Relaxed point defects in Li8CdSn4Te3S10 (C2)

Each is one defect in a periodic cell, named by the atoms that it adds and removes. Nearby atoms may have rearranged, and its site needn't be the most stable one. Unless it was free, the lattice is the bulk crystal's, which may come from another functional.

Li in place of one S atom (Cd3Li25S29Sn12Te9, charge -3), loosely relaxed in r2SCAN:
78
Lattice="6.427 8.7462 0.0051 6.427 -8.7462 0.0051 -1.3859 0 -17" pbc="T T T"
Te 5.042 -7.301 -16.854
Li 2.758 -0.051 -16.308
Li 2.921 -5.521 -16.244
Li 9.219 -2.561 -16.171
S 7.535 -4.259 -15.845
S 7.71 1.535 -15.665
S 1.099 -1.587 -15.554
Sn 5.702 2.641 -15.087
Sn 5.661 -3.091 -14.939
Li 1.827 2.497 -14.884
S 3.835 1.298 -14.535
Sn -0.698 -0.218 -14.427
S 3.791 -4.399 -14.254
S 10.101 -1.635 -14.18
Li 2.15 -2.606 -13.681
Li 8.56 0.195 -13.749
Te 6.268 -1.237 -13.06
Te 6.083 4.467 -12.958
Li 4.108 0.196 -12.366
Te 1.001 2.535 -12.347
Li 4.413 -5.518 -12.118
Li 3.999 6.371 -11.912
S 8.954 1.593 -11.686
Li 3.642 3.37 -11.552
S 2.538 -1.39 -11.535
Sn 7.232 -3.17 -10.956
Sn 0.928 0.245 -10.876
Sn 7.041 2.777 -10.946
S 5.272 7.849 -10.529
S 5.002 1.523 -10.445
S 5.003 -4.248 -10.17
Li 9.537 0.153 -9.795
Li 3.094 -2.921 -9.715
S 3.484 4.939 -9.683
S 7.615 -1.25 -9.277
S 7.618 4.248 -9.123
Li 3.353 2.731 -8.994
Cd 5.642 5.883 -8.849
S 1.416 1.311 -8.72
Cd 5.775 -5.922 -8.474
Cd 5.667 -0.082 -8.396
S 3.648 -1.554 -7.768
S 10.165 1.389 -7.777
Li 8.365 -2.803 -7.649
Li 8.184 2.823 -7.138
Li 1.817 -0.155 -6.865
S 6.463 -4.279 -6.575
S 6.24 7.122 -6.647
S 6.313 1.394 -6.457
Sn 4.183 2.742 -6.272
Sn 4.429 -3.073 -6.077
Sn 10.787 -0.216 -6.084
S 8.936 -1.571 -5.492
S 8.977 4.382 -5.382
S 2.509 1.339 -5.127
Li 7.301 -5.706 -4.74
Li 7.344 0.139 -4.712
Li 7.256 5.98 -4.686
Te 5.039 -7.246 -3.996
Te 5.057 -1.331 -3.983
Te 5.037 4.398 -4.042
Li 9.336 -2.656 -3.296
Li 9.243 3.185 -3.255
Li 2.824 0.244 -3.076
S 7.68 -4.382 -2.749
S 1.227 -1.525 -2.622
S 7.641 1.432 -2.619
Sn 5.75 -3.201 -2.051
Sn 5.668 2.642 -2.025
Sn 12.202 -0.248 -1.891
S 3.82 -4.4 -1.364
S 10.228 -1.468 -1.345
S 3.76 1.467 -1.199
Li 8.46 -5.578 -0.834
Li 2.227 -2.645 -0.679
Li 8.671 0.293 -0.731
Te 6.406 -1.383 -0.074
Te 6.391 4.476 -0.023

Li in place of one S atom (Cd3Li25S29Sn12Te9, charge +2, atomic moments summing to 0.6 μB), loosely relaxed in r2SCAN:
78
Lattice="6.427 8.7462 0.0051 6.427 -8.7462 0.0051 -1.3859 0 -17" pbc="T T T"
Te 5.28 -1.534 -16.972
Te 4.834 4.507 -16.957
Li 2.615 2.704 -16.351
Li 2.781 -5.544 -16.252
Li 9.389 -2.109 -16.29
Li 3.018 -0.106 -16.262
S 1.188 -1.485 -15.611
S 7.58 1.476 -15.646
Sn -0.638 -0.109 -14.98
Sn 5.584 -3.398 -14.86
Sn 5.711 2.732 -14.948
S 3.66 1.52 -14.479
S 3.511 -4.38 -14.267
S 10.235 -1.263 -14.308
Li 8.582 0.425 -13.701
Li 2.048 -2.556 -13.634
Te 6.402 -1.417 -13.04
Li 2.392 2.858 -12.968
Te 6.319 -7.075 -12.895
Te 6.253 4.537 -12.926
Li 4.128 0.147 -12.354
Li 3.972 -5.567 -12.218
Li 4.06 6.229 -12.242
S 2.458 -1.388 -11.573
S 8.84 1.475 -11.555
S 2.546 4.553 -11.399
Sn 6.965 2.749 -10.871
Sn 6.982 -3.015 -10.824
Sn 0.598 -0.12 -10.824
S 4.963 1.467 -10.457
S 5.017 -4.333 -10.404
S 5.063 7.329 -10.342
Li 3.065 -2.93 -9.772
Li 9.51 -0.024 -9.758
Li 3.11 2.914 -9.679
S 7.63 -1.489 -9.09
S 1.273 1.377 -9.06
S 7.661 4.241 -9.112
Cd 5.644 -5.959 -8.52
Cd 5.585 -0.098 -8.504
Cd 5.671 5.684 -8.44
S 3.597 -1.524 -7.822
S 10.092 1.359 -7.835
S 3.651 4.267 -7.754
Li 8.266 -2.861 -7.168
Li 8.256 2.897 -7.152
Li 1.831 0.051 -7.038
S 6.32 -4.293 -6.703
S 6.287 1.48 -6.589
S 6.358 7.311 -6.568
Sn 4.363 -3.035 -6.107
Sn 10.839 -0.113 -6.079
Sn 4.37 2.795 -5.994
S 8.97 -1.376 -5.371
S 8.926 4.443 -5.376
S 2.504 1.571 -5.136
Li 7.3 -5.406 -4.852
Li 7.397 0.322 -4.763
Li 7.35 6.129 -4.688
Te 5.144 -7.058 -4.065
Te 5.223 -1.342 -4.057
Te 5.09 4.576 -3.965
Li 9.297 -2.46 -3.256
Li 3.069 0.049 -3.32
Li 9.345 3.298 -3.294
S 7.736 -4.242 -2.781
S 7.789 1.524 -2.686
S 1.305 -1.398 -2.615
Li 2.062 2.414 -2.197
Sn 5.84 2.687 -2.09
Sn 5.757 -3.17 -2.021
Sn 12.264 -0.08 -2.048
S 10.319 -1.275 -1.397
S 3.812 -4.344 -1.342
S 3.997 1.332 -1.312
Li 8.699 0.403 -0.786
Li 2.191 -2.616 -0.728
Te 6.572 -7.009 -0.014

Li in place of one S atom (Cd3Li25S29Sn12Te9, charge -2, atomic moments summing to 0.6 μB), loosely relaxed in r2SCAN:
78
Lattice="6.427 8.7462 0.0051 6.427 -8.7462 0.0051 -1.3859 0 -17" pbc="T T T"
Te 4.612 4.527 -16.935
Te 5.797 -6.169 -16.68
Te 5.373 -1.702 -16.747
Li 2.177 2.569 -16.403
Li 3.049 -0.193 -16.259
Li 2.976 -5.47 -16.112
Li 8.466 -1.839 -16.077
S 1.199 -1.568 -15.675
S 7.573 1.51 -15.687
Sn -0.893 -0.256 -15.58
Sn 5.633 2.718 -15.025
Sn 5.96 -3.896 -14.705
S 3.561 1.562 -14.479
S 10.046 -1.375 -14.386
S 3.619 -4.291 -14.131
Li 2.176 -2.475 -13.672
Li 8.519 0.379 -13.635
Li 2.033 3.092 -13.257
Te 6.219 -7.276 -13.093
Te 6.241 -1.181 -13.021
Te 6.257 4.53 -12.995
Li 4.05 0.283 -12.295
Li 4.037 6.233 -12.33
Li 4.1 -5.579 -12.225
S 2.447 -1.35 -11.526
S 8.884 1.544 -11.505
S 2.456 4.595 -11.493
Sn 6.953 -2.824 -10.962
Sn 0.537 -0.049 -10.947
Sn 6.973 2.81 -10.921
S 5.05 -4.237 -10.405
S 4.966 1.574 -10.376
S 5.026 7.336 -10.375
Li 3.09 -2.89 -9.77
Li 3.032 2.986 -9.754
Li 9.53 0.011 -9.725
S 7.677 -1.479 -9.069
S 1.264 1.381 -9.105
S 7.658 4.292 -9.129
Cd 5.693 -5.877 -8.573
Cd 5.657 -0.059 -8.51
Cd 5.661 5.751 -8.479
S 3.696 -1.525 -7.779
S 10.174 1.404 -7.817
S 3.671 4.274 -7.784
Li 8.31 -2.854 -7.158
Li 8.322 2.926 -7.19
Li 1.847 0.015 -7.136
S 6.385 -4.294 -6.676
S 6.338 1.512 -6.577
S 6.368 7.323 -6.586
Sn 4.455 -3.016 -6.024
Sn 10.91 -0.011 -5.971
Sn 4.373 2.787 -6.015
S 8.993 -1.313 -5.421
S 9.004 4.425 -5.387
S 2.524 1.491 -5.25
Li 7.185 -5.606 -4.859
Li 7.367 0.304 -4.708
Li 7.369 6.086 -4.728
Te 5.115 4.542 -4.003
Te 5.26 -1.402 -3.922
Te 5.231 -7.252 -3.801
Li 9.341 -2.444 -3.323
Li 2.979 -0.055 -3.334
Li 9.495 3.249 -3.303
S 7.806 -4.257 -2.988
S 1.325 -1.621 -2.654
S 7.803 1.581 -2.677
Li 1.973 2.434 -2.085
Sn 5.82 2.699 -2.05
Sn 5.938 -3.27 -1.876
Sn 12.414 -0.335 -1.478
S 10.235 -1.489 -1.37
S 4.011 1.245 -1.412
S 3.94 -4.441 -1.324
Li 2.329 -2.699 -0.778
Li 8.646 0.273 -0.836

Li in place of one Te atom (Cd3Li25S30Sn12Te8, charge +1), loosely relaxed in r2SCAN:
78
Lattice="6.427 8.7462 0.0051 6.427 -8.7462 0.0051 -1.3859 0 -17" pbc="T T T"
Te 5.145 -7.25 -16.682
Li 2.827 -5.623 -16.266
Li 2.728 0.303 -16.266
Li 9.284 -2.556 -16.224
S 7.661 -4.295 -15.705
S 7.62 1.403 -15.631
S 1.216 -1.474 -15.543
Sn 5.717 -3.114 -15.061
Sn 5.689 2.631 -15.031
Sn -0.603 -0.304 -14.536
S 3.85 -4.425 -14.404
S 3.686 1.509 -14.356
S 10.196 -1.493 -14.212
Li 2.472 3.546 -13.947
Li 2.247 -2.707 -13.801
Li 8.634 0.315 -13.705
Te 6.312 -1.241 -13.044
Te 6.355 4.44 -12.996
Li 4.015 0.224 -12.32
Li 3.742 -5.28 -12.232
Li 4.056 5.928 -12.244
S 2.451 -1.528 -11.707
S 2.299 4.332 -11.659
S 8.973 1.499 -11.584
Sn 0.383 -0.344 -11.499
Li 6.91 -5.879 -11.259
Sn 6.988 -2.887 -10.962
Sn 7.024 2.714 -10.915
S 5.137 -4.409 -10.469
S 4.99 7.184 -10.461
S 5.072 1.391 -10.427
Li 3.072 -2.976 -9.832
Li 9.6 -0.043 -9.787
Li 3.165 2.823 -9.834
S 1.075 1.266 -9.669
S 7.74 -1.567 -9.125
S 7.723 4.198 -9.144
Cd 5.713 -0.141 -8.455
Cd 5.746 5.694 -8.495
Cd 5.68 -6.069 -8.437
S 3.731 -1.638 -7.919
S 3.731 4.216 -7.913
S 10.134 1.274 -7.777
Li 1.869 -0.045 -7.393
Li 8.347 -2.987 -7.184
Li 8.308 2.855 -7.162
S 6.377 -4.407 -6.647
S 6.37 1.448 -6.587
S 6.407 7.311 -6.622
Sn 4.407 -3.101 -6.102
Sn 4.399 2.754 -6.096
Sn 10.873 -0.182 -5.971
S 2.49 1.457 -5.538
S 8.977 -1.469 -5.369
S 8.953 4.389 -5.397
Li 7.357 -5.6 -4.724
Li 7.367 0.222 -4.708
Li 7.371 6.106 -4.701
Te 5.115 -1.357 -4.056
Te 5.1 4.499 -4.042
Te 5.163 -7.174 -3.905
Li 2.853 0.315 -3.36
Li 9.309 3.224 -3.267
Li 9.317 -2.599 -3.221
S 7.722 1.473 -2.664
S 7.724 -4.377 -2.645
S 1.33 -1.444 -2.602
Sn 5.76 -3.196 -2.042
Sn 5.766 2.661 -2.04
Sn 12.292 -0.233 -1.823
S 3.834 1.436 -1.417
S 3.85 -4.407 -1.342
S 10.316 -1.444 -1.311
Li 8.687 0.28 -0.779
Li 8.663 -5.585 -0.749
Li 2.28 -2.633 -0.713
Te 6.387 -1.308 -0.063
Te 6.438 4.474 -0.014

Li in place of one Te atom (Cd3Li25S30Sn12Te8, charge +3), loosely relaxed in r2SCAN:
78
Lattice="6.427 8.7462 0.0051 6.427 -8.7462 0.0051 -1.3859 0 -17" pbc="T T T"
Te 4.997 4.496 -16.992
Li 9.091 -2.659 -16.296
Li 2.77 0.407 -16.281
Li 9.107 3.215 -16.266
S 7.527 -4.397 -15.656
S 7.563 1.433 -15.67
S 1.2 -1.389 -15.624
Sn 5.482 8.206 -15.496
Sn 5.623 -3.122 -15.063
Sn 5.644 2.648 -15.027
S 3.696 -4.343 -14.405
S 10.13 -1.43 -14.293
S 3.669 1.508 -14.312
Li 2.436 3.534 -13.924
Li 8.547 0.399 -13.759
Li 2.069 -2.681 -13.742
Te 6.303 -1.286 -13.051
Te 6.349 4.427 -12.999
Li 3.863 -5.362 -12.312
Li 4.11 0.305 -12.269
Li 4.185 5.956 -12.294
S 2.544 -1.501 -11.567
S 9.011 1.488 -11.643
S 2.424 4.337 -11.632
Li 7.121 -5.954 -11.119
Sn 7.05 -2.926 -10.972
Sn 7.096 2.722 -10.944
S 5.259 -4.539 -10.503
S 5.164 1.404 -10.403
Sn 0.757 -0.689 -10.347
S 5.044 7.163 -10.326
Li 3.299 -3.126 -9.783
Li 9.559 -0.014 -9.829
Li 3.389 2.894 -9.808
S 1.262 1.362 -9.276
S 7.776 4.218 -9.17
S 7.776 -1.587 -9.144
Cd 5.771 -0.15 -8.431
Cd 5.621 -5.964 -8.294
Cd 5.716 5.451 -8.321
S 3.753 -1.623 -7.93
S 10.108 1.286 -7.889
S 3.668 4.148 -7.817
Li 8.332 -2.977 -7.192
Li 8.312 2.858 -7.175
Li 2.029 -0.043 -7.115
S 6.432 7.323 -6.741
S 6.378 -4.329 -6.582
S 6.384 1.456 -6.571
Sn 4.394 -3.04 -6.051
Sn 10.848 -0.198 -6.119
Sn 4.412 2.712 -5.995
S 8.986 -1.471 -5.43
S 2.506 1.464 -5.362
S 8.938 4.418 -5.437
Li 7.357 6.107 -4.766
Li 7.362 -5.568 -4.701
Li 7.398 0.233 -4.707
Te 5.089 -7.146 -4.108
Te 5.112 -1.304 -4.023
Te 5.099 4.535 -4.035
Li 9.263 -2.618 -3.28
Li 2.86 0.303 -3.25
Li 9.26 3.256 -3.321
S 1.26 -1.448 -2.667
S 7.713 1.508 -2.671
S 7.69 -4.36 -2.649
Sn 12.132 -0.263 -2.14
Sn 5.769 2.702 -2.053
Sn 5.743 -3.158 -2.042
S 3.839 -4.416 -1.403
S 10.232 -1.448 -1.379
S 3.841 1.496 -1.388
Li 8.699 -5.514 -0.803
Li 2.267 -2.685 -0.817
Li 8.634 0.297 -0.804
Te 6.353 -7.143 -0.083
Te 6.359 -1.299 -0.043

Li in place of one Te atom (Cd3Li25S30Sn12Te8, charge -1), loosely relaxed in r2SCAN:
78
Lattice="6.427 8.7462 0.0051 6.427 -8.7462 0.0051 -1.3859 0 -17" pbc="T T T"
Te 5.031 4.497 -16.978
Li 2.789 -5.594 -16.36
Li 9.236 -2.519 -16.224
Li 2.669 0.243 -16.198
S 7.614 -4.344 -15.738
S 1.081 -1.413 -15.557
S 7.602 1.42 -15.646
Sn 5.671 -3.171 -15.071
Sn 5.688 2.653 -14.985
Sn -0.679 0.066 -14.571
S 3.74 -4.378 -14.431
S 10.218 -1.5 -14.313
S 3.714 1.481 -14.329
Li 2.379 3.459 -13.936
Li 2.19 -2.538 -13.784
Li 8.654 0.216 -13.78
Te 6.311 -1.318 -13.059
Te 6.369 4.474 -12.992
Li 3.958 -5.499 -12.359
Li 4.019 0.158 -12.281
Li 4.079 6.038 -12.295
S 8.974 1.439 -11.654
S 2.474 -1.527 -11.596
S 2.378 4.275 -11.64
Sn 0.505 -0.079 -11.305
Li 7.109 -6.074 -11.032
Sn 7.014 -2.998 -10.985
Sn 7.076 2.711 -10.966
S 5.202 -4.551 -10.472
S 5.115 1.402 -10.441
S 5.089 7.171 -10.434
Li 3.13 -3.041 -9.87
Li 9.654 -0.124 -9.873
Li 3.25 2.829 -9.705
S 7.731 -1.61 -9.168
S 1.361 1.361 -9.161
S 7.773 4.141 -9.147
Cd 5.801 5.678 -8.554
Cd 5.717 -0.157 -8.501
Cd 5.804 -6.099 -8.326
S 3.735 -1.648 -7.92
S 10.147 1.273 -7.897
S 3.783 4.233 -7.833
Li 1.897 -0.034 -7.265
Li 8.345 -2.997 -7.217
Li 8.33 2.815 -7.187
S 6.376 -4.352 -6.585
S 6.369 1.422 -6.591
S 6.395 7.277 -6.613
Sn 4.391 -3.073 -6.087
Sn 10.847 -0.188 -6.091
Sn 4.411 2.734 -6.047
S 8.944 -1.454 -5.439
S 2.524 1.453 -5.394
S 8.932 4.396 -5.423
Li 7.319 -5.62 -4.71
Li 7.357 0.228 -4.702
Li 7.333 6.087 -4.705
Te 5.079 -7.184 -4.044
Te 5.084 -1.313 -4.036
Te 5.103 4.482 -3.997
Li 9.287 -2.589 -3.298
Li 2.833 0.301 -3.252
Li 9.278 3.233 -3.292
S 7.691 -4.328 -2.699
S 1.254 -1.448 -2.66
S 7.694 1.481 -2.651
Sn 5.726 -3.174 -2.038
Sn 12.196 -0.201 -1.965
Sn 5.753 2.676 -1.964
S 3.75 -4.304 -1.399
S 10.261 -1.473 -1.401
S 3.823 1.445 -1.348
Li 8.556 -5.608 -0.803
Li 8.68 0.266 -0.782
Li 2.23 -2.491 -0.67
Te 6.372 -7.18 -0.025
Te 6.383 -1.313 -0.043

Li in place of one Te atom (Cd3Li25S30Sn12Te8, charge -3), relaxed in r2SCAN:
78
Lattice="6.427 8.7462 0.0051 6.427 -8.7462 0.0051 -1.3859 0 -17" pbc="T T T"
Te 4.995 -7.153 -16.993
Te 5.019 4.537 -16.985
Li 2.821 -5.47 -16.391
Li 9.205 -2.557 -16.17
Li 2.725 0.26 -16.192
S 7.62 1.595 -15.785
S 7.602 -4.389 -15.713
S 1.128 -1.386 -15.543
Sn 5.701 -3.131 -15.016
Sn 5.674 2.695 -14.978
Sn -0.643 0.075 -14.533
S 3.765 -4.394 -14.425
S 3.655 1.592 -14.35
S 10.272 -1.498 -14.325
Li 8.628 0.22 -14.004
Li 2.202 -2.581 -13.753
Li 2.345 3.589 -13.773
Te 6.389 -1.16 -13.323
Te 6.291 4.502 -12.96
Li 3.915 -5.737 -12.424
Li 4.121 0.113 -12.371
Li 3.866 6.124 -12.189
S 8.805 1.296 -11.767
S 2.584 -1.575 -11.588
S 8.632 -4.327 -11.53
Sn 0.651 -0.073 -11.306
Li 7.038 -5.978 -11.012
Sn 7.02 2.661 -11
Sn 6.654 -2.811 -10.734
S 4.943 -5.041 -10.46
S 5.156 7.246 -10.453
S 5.061 1.387 -10.409
Li 3.253 -3.248 -9.95
Li 9.687 -0.052 -9.845
Li 3.188 2.925 -9.8
S 1.414 1.32 -9.157
S 7.724 4.107 -9.182
S 8.006 -1.442 -8.895
Cd 5.777 5.685 -8.614
Cd 5.893 -0.196 -8.525
Cd 5.774 -6.188 -8.382
S 3.796 -1.675 -7.997
S 10.136 1.239 -7.779
S 3.762 4.258 -7.824
Li 1.937 -0.08 -7.293
Li 8.318 2.819 -7.209
Li 8.349 -2.936 -7.125
S 6.394 -4.4 -6.618
S 6.366 1.456 -6.567
S 6.388 7.236 -6.602
Sn 4.427 -3.091 -6.167
Sn 4.411 2.756 -6.067
Sn 10.822 -0.263 -6.045
S 8.958 4.404 -5.452
S 2.539 1.451 -5.398
S 8.973 -1.511 -5.24
Li 7.318 -5.632 -4.737
Li 7.354 0.216 -4.714
Li 7.359 6.078 -4.699
Te 5.093 -7.216 -4.053
Te 5.087 -1.334 -4.118
Te 5.113 4.482 -3.998
Li 2.872 0.296 -3.268
Li 9.309 3.219 -3.334
Li 9.332 -2.659 -3.167
S 7.677 -4.367 -2.708
S 7.703 1.492 -2.678
S 1.268 -1.431 -2.65
Sn 5.728 -3.143 -2.098
Sn 5.77 2.693 -1.975
Sn 12.2 -0.19 -1.944
S 3.748 -4.283 -1.46
S 3.838 1.456 -1.362
S 10.267 -1.448 -1.332
Li 8.561 -5.603 -0.779
Li 8.643 0.276 -0.788
Li 2.241 -2.484 -0.652
Te 6.389 -1.362 -0.086

Li in place of one Te atom (Cd3Li25S30Sn12Te8, charge +2, atomic moments summing to 0.6 μB), loosely relaxed in r2SCAN:
78
Lattice="6.427 8.7462 0.0051 6.427 -8.7462 0.0051 -1.3859 0 -17" pbc="T T T"
Li 9.102 -2.655 -16.299
Li 2.776 0.398 -16.274
Li 9.122 3.21 -16.266
S 7.541 -4.389 -15.67
S 1.212 -1.419 -15.658
S 7.577 1.431 -15.674
Sn 5.498 8.167 -15.476
Sn 5.64 -3.111 -15.042
Sn 5.663 2.656 -15.009
S 3.72 -4.357 -14.419
S 10.123 -1.444 -14.308
S 3.683 1.514 -14.33
Li 2.433 3.53 -13.917
Li 2.104 -2.664 -13.718
Li 8.576 0.416 -13.746
Te 6.358 -1.288 -13.046
Te 6.357 4.464 -12.997
Li 3.853 -5.328 -12.288
Li 4.098 0.277 -12.278
Li 4.176 5.964 -12.245
S 2.623 -1.508 -11.674
S 9.007 1.507 -11.624
S 2.414 4.308 -11.632
Li 7.109 -6.052 -11.114
Sn 7.051 -2.957 -10.965
Sn 7.087 2.735 -10.926
S 5.262 -4.552 -10.486
S 5.141 1.425 -10.414
S 5.075 7.227 -10.43
Sn 0.986 -0.96 -10.012
Li 3.317 -3.083 -9.879
Li 9.638 -0.048 -9.829
Li 3.306 2.852 -9.762
S 1.32 1.398 -9.27
S 7.725 4.267 -9.174
S 7.758 -1.58 -9.148
Cd 5.739 -0.147 -8.469
Cd 5.575 5.574 -8.476
Cd 5.729 -6.062 -8.315
S 3.73 -1.619 -7.915
S 10.109 1.313 -7.872
S 3.634 4.17 -7.801
Li 8.294 -2.962 -7.183
Li 1.95 0.036 -7.162
Li 8.296 2.891 -7.2
S 6.361 7.32 -6.691
S 6.362 -4.348 -6.585
S 6.371 1.461 -6.592
Sn 4.386 -3.059 -6.071
Sn 10.807 -0.176 -6.104
Sn 4.399 2.72 -6.024
S 8.942 -1.45 -5.409
S 8.928 4.415 -5.422
S 2.513 1.462 -5.339
Li 7.349 6.119 -4.774
Li 7.354 -5.571 -4.709
Li 7.362 0.251 -4.716
Te 5.073 -7.147 -4.101
Te 5.091 -1.311 -4.035
Te 5.098 4.543 -4.043
Li 9.262 -2.613 -3.285
Li 9.266 3.251 -3.316
Li 2.864 0.303 -3.244
S 1.254 -1.441 -2.668
S 7.706 1.509 -2.67
S 7.69 -4.361 -2.649
Sn 12.129 -0.245 -2.148
Sn 5.747 -3.149 -2.044
Sn 5.763 2.705 -2.047
S 3.849 -4.418 -1.4
S 10.235 -1.442 -1.382
S 3.838 1.495 -1.377
Li 8.689 -5.518 -0.799
Li 2.269 -2.688 -0.833
Li 8.63 0.298 -0.801
Te 6.363 -7.171 -0.069
Te 6.363 -1.302 -0.043
Te 6.398 4.509 0.001

Li in place of one Te atom (Cd3Li25S30Sn12Te8, charge -2, atomic moments summing to 0.7 μB), loosely relaxed in r2SCAN:
78
Lattice="6.427 8.7462 0.0051 6.427 -8.7462 0.0051 -1.3859 0 -17" pbc="T T T"
Li 2.809 -5.531 -16.369
Li 9.22 -2.543 -16.205
Li 2.689 0.249 -16.202
S 7.602 -4.356 -15.73
S 7.621 1.505 -15.715
S 1.105 -1.414 -15.553
Sn 5.68 -3.136 -15.059
Sn 5.687 2.674 -14.994
Sn -0.671 0.048 -14.555
S 3.76 -4.385 -14.424
S 3.677 1.551 -14.361
S 10.233 -1.521 -14.315
Li 8.633 0.206 -13.874
Li 2.376 3.541 -13.869
Li 2.204 -2.558 -13.768
Te 6.297 -1.188 -13.264
Te 6.351 4.488 -12.977
Li 3.968 -5.595 -12.37
Li 4.039 0.157 -12.345
Li 4.016 6.044 -12.25
S 8.921 1.377 -11.698
S 2.505 -1.529 -11.595
S 2.354 4.301 -11.591
Sn 0.551 -0.057 -11.297
Li 7.091 -6.018 -11
Sn 7.06 2.68 -10.982
Sn 6.911 -2.91 -10.887
S 5.102 -4.732 -10.437
S 5.098 1.387 -10.44
S 5.115 7.199 -10.44
Li 3.172 -3.118 -9.913
Li 9.657 -0.112 -9.855
Li 3.234 2.852 -9.741
S 7.752 4.128 -9.168
S 1.369 1.345 -9.148
S 7.86 -1.528 -8.992
Cd 5.787 5.676 -8.579
Cd 5.79 -0.177 -8.51
Cd 5.764 -6.132 -8.357
S 3.749 -1.657 -7.964
S 10.128 1.242 -7.848
S 3.771 4.238 -7.828
Li 1.91 -0.052 -7.271
Li 8.343 -2.985 -7.151
Li 8.319 2.814 -7.201
S 6.373 -4.386 -6.592
S 6.364 1.437 -6.581
S 6.393 7.252 -6.608
Sn 4.401 -3.081 -6.131
Sn 10.836 -0.228 -6.07
Sn 4.412 2.747 -6.048
S 2.53 1.453 -5.39
S 8.938 4.396 -5.442
S 8.96 -1.484 -5.335
Li 7.318 -5.627 -4.717
Li 7.351 0.219 -4.707
Li 7.348 6.081 -4.699
Te 5.08 -1.322 -4.076
Te 5.085 -7.197 -4.044
Te 5.111 4.483 -3.989
Li 2.853 0.299 -3.258
Li 9.29 3.226 -3.313
Li 9.309 -2.629 -3.231
S 7.683 -4.351 -2.699
S 1.261 -1.439 -2.652
S 7.696 1.484 -2.663
Sn 5.725 -3.157 -2.077
Sn 5.76 2.687 -1.972
Sn 12.199 -0.194 -1.945
S 3.753 -4.3 -1.429
S 10.261 -1.461 -1.367
S 3.827 1.455 -1.355
Li 8.552 -5.607 -0.785
Li 8.66 0.27 -0.783
Li 2.242 -2.494 -0.668
Te 6.374 -1.336 -0.076
Te 6.374 -7.179 -0.007
Te 6.412 4.523 0.006

Li in place of one Sn atom (Cd3Li25S30Sn11Te9, charge -3), relaxed in r2SCAN:
78
Lattice="6.427 8.7462 0.0051 6.427 -8.7462 0.0051 -1.3859 0 -17" pbc="T T T"
Te 5.06 4.494 -16.982
Te 5.084 -1.377 -16.862
Li 2.881 0.274 -16.285
Li 2.74 -5.48 -16.146
Li 8.973 -2.707 -16.125
S 7.605 1.42 -15.672
S 7.662 -4.541 -15.639
S 1.19 -1.401 -15.628
Li 5.691 -3.527 -14.967
Sn -0.726 -0.161 -14.985
Sn 5.698 2.627 -14.98
S 3.686 -4.489 -14.331
S 10.186 -1.375 -14.35
S 3.774 1.439 -14.295
Li 2.372 -2.672 -13.815
Li 2.219 3.298 -13.8
Li 8.49 0.294 -13.657
Te 6.331 -1.416 -13.116
Te 6.346 -7.062 -12.983
Te 6.327 4.502 -12.994
Li 4.015 -5.513 -12.34
Li 4.267 0.151 -12.282
Li 4.072 6.077 -12.32
S 2.508 -1.426 -11.611
S 2.501 4.418 -11.555
S 8.928 1.489 -11.518
Sn 7.018 -2.978 -11.051
Sn 0.623 -0.124 -11.004
Sn 7.024 2.767 -10.947
S 5.091 -4.347 -10.403
S 5.05 1.502 -10.359
S 5.081 7.308 -10.423
Li 3.147 -2.962 -9.845
Li 9.529 -0.073 -9.773
Li 3.091 2.897 -9.803
S 7.734 -1.623 -9.109
S 1.295 1.304 -9.143
S 7.716 4.249 -9.141
Cd 5.741 -5.942 -8.561
Cd 5.762 -0.157 -8.546
Cd 5.723 5.713 -8.542
S 3.735 -1.586 -7.866
S 10.172 1.326 -7.835
S 3.731 4.256 -7.836
Li 8.3 -2.958 -7.176
Li 1.898 -0.042 -7.21
Li 8.327 2.887 -7.199
S 6.368 -4.386 -6.588
S 6.382 1.465 -6.605
S 6.375 7.29 -6.594
Sn 4.439 -3.032 -6.053
Sn 4.431 2.775 -6.06
Sn 10.853 -0.136 -6.037
S 8.966 -1.42 -5.378
S 2.525 1.51 -5.417
S 8.961 4.43 -5.416
Li 7.337 -5.557 -4.68
Li 7.319 0.241 -4.698
Li 7.346 6.09 -4.688
Te 5.136 -7.17 -3.985
Te 5.125 -1.35 -3.985
Te 5.123 4.504 -3.999
Li 2.893 0.294 -3.306
Li 9.347 3.294 -3.28
Li 9.286 -2.595 -3.229
S 7.705 -4.333 -2.661
S 7.768 1.534 -2.704
S 1.286 -1.432 -2.64
Sn 5.808 2.665 -1.978
Sn 12.204 -0.23 -1.905
Sn 5.836 -3.083 -1.825
S 3.864 -4.359 -1.383
S 3.853 1.462 -1.431
S 10.266 -1.465 -1.336
Li 8.539 0.205 -0.762
Li 8.789 -5.45 -0.709
Li 2.291 -2.626 -0.724
Te 6.451 -7.074 0.003
